Relaxed structures from a DFT study of BF3 adsorbed on Si(100)-(2×1), with one Cl on each dimer atom

They can include metastable forms and reference structures, such as a clean host or a free molecule. Learned potentials proposed many of the starting structures, and made any amorphous part.

A slab (BCl8F3H16Si56), relaxed in r2SCAN+rVV10 with the first 32 atoms held:
84
Lattice="10.8715 0 0 0 10.8715 0 0 0 28" pbc="T T F"
H 0.805 0.805 5.004
H 6.24 0.804 5
H 1.913 1.913 5.004
H 7.35 1.914 5
H 3.523 3.523 5.004
H 8.958 3.522 5
H 4.63 4.63 5.004
H 10.068 4.632 5
H 0.804 6.24 5
H 6.241 6.241 5.004
H 7.348 7.348 5.004
H 1.914 7.35 5
H 3.522 8.958 5
H 8.959 8.959 5.004
H 4.632 10.068 5
H 10.066 10.066 5.004
Si 0 0 5.927
Si 5.436 0 5.927
Si 2.718 2.718 5.927
Si 8.154 2.718 5.927
Si 0 5.436 5.927
Si 5.436 5.436 5.927
Si 2.718 8.154 5.927
Si 8.154 8.154 5.927
Si 4.077 1.359 7.286
Si 9.513 1.359 7.286
Si 1.359 4.077 7.286
Si 6.795 4.077 7.286
Si 4.077 6.795 7.286
Si 9.513 6.795 7.286
Si 1.359 9.513 7.286
Si 6.795 9.513 7.286
Si 8.132 0.022 8.643
Si 5.457 2.697 8.643
Si 10.85 2.74 8.643
Si 8.176 5.414 8.643
Si 2.696 5.458 8.643
Si 0.022 8.132 8.643
Si 5.414 8.176 8.643
Si 2.739 10.85 8.643
Si 1.359 1.359 9.924
Si 4.076 4.077 9.923
Si 6.794 6.793 9.921
Si 9.513 9.513 9.921
Si 6.795 1.36 10.077
Si 9.514 4.077 10.078
Si 1.36 6.795 10.077
Si 4.077 9.513 10.077
Si 0 -0.001 11.245
Si 2.719 2.718 11.247
Si 5.435 5.436 11.244
Si 8.155 8.152 11.241
Si 5.435 0.002 11.473
Si 8.153 2.72 11.474
Si 0.002 5.436 11.475
Si 2.718 8.153 11.475
Si 9.579 1.297 12.725
Si 4.013 1.426 12.728
Si 1.426 4.012 12.729
Si 6.73 4.145 12.725
Si 4.143 6.729 12.726
Si 9.448 6.861 12.723
Si 6.859 9.445 12.718
Si 1.295 9.579 12.726
Si 2.217 0.503 13.941
Si 0.505 2.214 13.94
Si 4.938 3.221 13.943
Si 3.225 4.931 13.942
Si 7.652 5.942 13.937
Si 5.94 7.651 13.937
Si 10.37 8.656 13.937
Si 8.658 10.365 13.925
Cl 2.712 0.009 15.876
Cl 5.444 2.721 15.875
Cl 10.868 2.702 15.875
Cl 2.725 5.427 15.876
Cl 8.148 5.443 15.868
Cl 5.441 8.149 15.871
Cl 10.858 8.167 15.875
Cl 8.128 10.831 15.867
F 8.356 3.108 18.027
B 8.274 1.87 18.455
F 7.097 1.304 18.592
F 9.363 1.21 18.769

A slab (BCl8F3H16Si56), relaxed in r2SCAN+rVV10 with the first 32 atoms held:
84
Lattice="10.8715 0 0 0 10.8715 0 0 0 28" pbc="T T F"
H 0.805 0.805 5.004
H 6.24 0.804 5
H 1.913 1.913 5.004
H 7.35 1.914 5
H 3.523 3.523 5.004
H 8.958 3.522 5
H 4.63 4.63 5.004
H 10.068 4.632 5
H 0.804 6.24 5
H 6.241 6.241 5.004
H 7.348 7.348 5.004
H 1.914 7.35 5
H 3.522 8.958 5
H 8.959 8.959 5.004
H 4.632 10.068 5
H 10.066 10.066 5.004
Si 0 0 5.927
Si 5.436 0 5.927
Si 2.718 2.718 5.927
Si 8.154 2.718 5.927
Si 0 5.436 5.927
Si 5.436 5.436 5.927
Si 2.718 8.154 5.927
Si 8.154 8.154 5.927
Si 4.077 1.359 7.286
Si 9.513 1.359 7.286
Si 1.359 4.077 7.286
Si 6.795 4.077 7.286
Si 4.077 6.795 7.286
Si 9.513 6.795 7.286
Si 1.359 9.513 7.286
Si 6.795 9.513 7.286
Si 8.132 0.022 8.643
Si 5.457 2.697 8.643
Si 10.85 2.74 8.643
Si 8.176 5.414 8.643
Si 2.697 5.458 8.643
Si 0.022 8.132 8.643
Si 5.414 8.176 8.643
Si 2.74 10.85 8.643
Si 1.36 1.359 9.923
Si 4.077 4.077 9.924
Si 6.795 6.795 9.922
Si 9.513 9.514 9.921
Si 6.794 1.359 10.077
Si 9.513 4.077 10.077
Si 1.36 6.795 10.077
Si 4.077 9.513 10.078
Si 0.001 0 11.244
Si 2.718 2.718 11.246
Si 5.436 5.436 11.245
Si 8.153 8.155 11.242
Si 5.435 0 11.475
Si 8.155 2.717 11.473
Si 0.001 5.435 11.473
Si 2.718 8.154 11.475
Si 9.579 1.292 12.723
Si 4.01 1.424 12.727
Si 1.423 4.011 12.728
Si 6.729 4.14 12.725
Si 4.142 6.729 12.727
Si 9.449 6.862 12.72
Si 6.86 9.447 12.724
Si 1.294 9.579 12.726
Si 2.212 0.505 13.942
Si 0.499 2.216 13.941
Si 4.932 3.223 13.938
Si 3.221 4.933 13.941
Si 7.651 5.942 13.929
Si 5.939 7.651 13.939
Si 10.368 8.657 13.938
Si 8.657 10.367 13.937
Cl 2.711 0.009 15.876
Cl 8.16 -0.001 15.868
Cl 5.435 2.726 15.874
Cl 10.862 2.716 15.873
Cl 2.726 5.426 15.877
Cl 8.169 5.462 15.868
Cl 5.449 8.143 15.876
Cl 10.865 8.159 15.872
F 7.677 2.099 18.243
B 7.898 3.37 18.485
F 9.128 3.828 18.501
F 6.893 4.175 18.731
